Relaxed structures: Fm-3m NaBr(110) on Pnma GeS(001)

3 cells of NaBr(110) on 2 of GeS(001), with [1-1-2] along [010]; the film is strained by +3.1% and −0.1% in the plane and −1.1% along its normal. The learned potential PET-MAD placed the film on the substrate, for up to three pairs of terminations. DFT then relaxed up to 6 Å on each side of the interface, with the rest of the substrate held and the rest of the film rigid, and the same atoms of each slab alone.

The interface (27 Br, 40 Ge, 27 Na and 40 S atoms), relaxed in r2SCAN+rVV10:
134
Lattice="7.2042 0 0 0 10.5188 0 0 0 56" pbc="T T F"
Ge 2.708 0.469 7.571
Ge 6.31 0.469 7.571
S 0.908 1.477 8.841
S 4.51 1.477 8.841
S 2.705 8.924 8.854
S 6.307 8.924 8.854
Ge 0.899 3.919 9.329
Ge 4.501 3.919 9.329
Ge 0.903 9.251 10.45
Ge 4.505 9.251 10.45
S 2.7 3.632 10.907
S 6.302 3.632 10.907
S 0.902 6.888 11.033
S 4.505 6.888 11.033
Ge 2.708 1.262 11.637
Ge 6.31 1.262 11.637
Ge 2.705 6.58 12.625
Ge 6.307 6.58 12.625
S 0.909 1.608 13.224
S 4.511 1.608 13.224
S 2.702 8.924 13.332
S 6.304 8.924 13.332
Ge 0.9 3.96 13.881
Ge 4.503 3.96 13.881
Ge 0.9 9.219 14.927
Ge 4.503 9.219 14.927
S 2.702 3.664 15.476
S 6.304 3.664 15.476
S 0.9 6.854 15.537
S 4.503 6.854 15.537
Ge 2.702 1.299 16.086
Ge 6.304 1.299 16.086
Ge 2.702 6.559 17.132
Ge 6.304 6.559 17.132
S 0.9 1.595 17.681
S 4.503 1.595 17.681
S 2.702 8.924 17.742
S 6.304 8.924 17.742
Ge 0.9 3.96 18.29
Ge 4.503 3.96 18.29
Ge 0.9 9.219 19.337
Ge 4.503 9.219 19.337
S 2.702 3.664 19.885
S 6.304 3.664 19.885
S 0.9 6.854 19.946
S 4.503 6.854 19.946
Ge 2.702 1.299 20.495
Ge 6.304 1.299 20.495
Ge 2.702 6.559 21.541
Ge 6.304 6.559 21.541
S 0.9 1.595 22.09
S 4.503 1.595 22.09
S 2.702 8.924 22.151
S 6.304 8.924 22.151
Ge 0.9 3.96 22.7
Ge 4.503 3.96 22.7
Ge 0.9 9.219 23.746
Ge 4.503 9.219 23.746
S 2.701 3.657 24.296
S 6.306 3.657 24.299
S 0.903 6.873 24.339
S 4.501 6.866 24.404
Ge 2.701 1.309 25.005
Ge 6.307 1.307 24.994
Ge 6.324 6.517 25.946
Ge 2.689 6.516 25.964
S 0.894 1.609 26.609
S 4.513 1.588 26.608
S 6.34 8.915 26.638
S 2.665 8.933 26.657
Ge 4.496 3.944 27.145
Ge 0.919 3.97 27.169
Ge 4.507 9.109 28.238
Ge 0.893 9.151 28.245
S 4.487 6.695 28.366
S 2.72 3.62 28.788
S 6.303 3.66 28.771
S 0.934 6.682 28.751
Ge 6.228 5.764 29.845
Ge 2.83 5.789 29.938
Na 3.112 2.812 31.841
Br 5.411 1.141 31.873
Br 2.833 8.407 31.905
Br 0.789 4.513 32.035
Na 0.506 10.044 32.009
Na 5.013 6.668 32.333
Na 6.574 2.866 33.923
Na 1.745 6.446 33.946
Na 4.185 10.034 33.933
Br 1.799 1.192 33.981
Br 4.189 4.632 34.008
Br 6.58 8.23 34.01
Br 3.002 8.178 36.02
Br 5.393 1.175 36.065
Na 2.971 2.928 36.065
Br 0.579 4.684 36.056
Na 5.396 6.414 36.097
Na 0.608 9.956 36.071
Br 1.792 1.172 38.117
Na 6.594 2.925 38.117
Br 4.193 4.678 38.117
Na 1.792 6.431 38.117
Br 6.594 8.185 38.117
Na 4.193 9.938 38.117
Br 5.394 1.172 40.178
Na 2.992 2.925 40.178
Br 0.591 4.678 40.178
Na 5.394 6.431 40.178
Br 2.992 8.185 40.178
Na 0.591 9.938 40.178
Br 1.792 1.172 42.238
Na 6.594 2.925 42.238
Br 4.193 4.678 42.238
Na 1.792 6.431 42.238
Br 6.594 8.185 42.238
Na 4.193 9.938 42.238
Br 5.396 1.17 44.312
Na 2.993 2.926 44.269
Br 0.593 4.676 44.312
Na 5.394 6.432 44.269
Br 2.995 8.183 44.312
Na 0.591 9.938 44.269
Br 1.8 1.17 46.33
Br 4.201 4.676 46.33
Br 6.602 8.182 46.33
Na 6.606 2.926 46.458
Na 1.803 6.433 46.458
Na 4.205 9.939 46.458
Na 3.002 2.921 48.224
Na 5.403 6.427 48.224
Na 0.6 9.934 48.224
Br 5.406 1.169 48.447
Br 0.603 4.676 48.447
Br 3.004 8.182 48.447

The strained slab of Fm-3m NaBr(110) alone (27 Br and 27 Na atoms), relaxed in r2SCAN+rVV10:
54
Lattice="7.2042 0 0 0 10.5188 0 0 0 30.24" pbc="T T F"
Br 5.401 1.166 6.852
Br 0.598 4.672 6.852
Br 3 8.178 6.852
Na 2.999 2.92 7.072
Na 5.4 6.427 7.072
Na 0.597 9.933 7.072
Na 6.6 2.922 8.84
Na 1.797 6.428 8.84
Na 4.199 9.935 8.84
Br 1.797 1.169 8.967
Br 4.198 4.675 8.967
Br 6.6 8.181 8.967
Br 5.396 1.169 10.987
Na 2.995 2.923 11.026
Br 0.593 4.675 10.987
Na 5.396 6.429 11.026
Br 2.994 8.181 10.987
Na 0.593 9.936 11.026
Br 1.791 1.17 13.059
Na 6.594 2.923 13.059
Br 4.192 4.676 13.059
Na 1.791 6.429 13.059
Br 6.594 8.182 13.059
Na 4.192 9.936 13.059
Br 5.393 1.17 15.119
Na 2.992 2.923 15.119
Br 0.59 4.676 15.119
Na 5.393 6.429 15.119
Br 2.992 8.182 15.119
Na 0.59 9.936 15.119
Br 1.791 1.17 17.18
Na 6.594 2.923 17.18
Br 4.192 4.676 17.18
Na 1.791 6.429 17.18
Br 6.594 8.182 17.18
Na 4.192 9.936 17.18
Na 2.992 2.924 19.21
Na 5.394 6.43 19.21
Na 0.591 9.936 19.21
Br 5.396 1.168 19.254
Br 0.593 4.674 19.254
Br 2.994 8.181 19.254
Br 1.799 1.168 21.272
Br 4.2 4.674 21.272
Br 6.602 8.18 21.272
Na 6.606 2.924 21.399
Na 1.803 6.431 21.399
Na 4.204 9.937 21.399
Na 3.001 2.919 23.165
Na 5.402 6.425 23.165
Na 0.6 9.932 23.165
Br 5.405 1.167 23.388
Br 0.602 4.673 23.388
Br 3.004 8.18 23.388
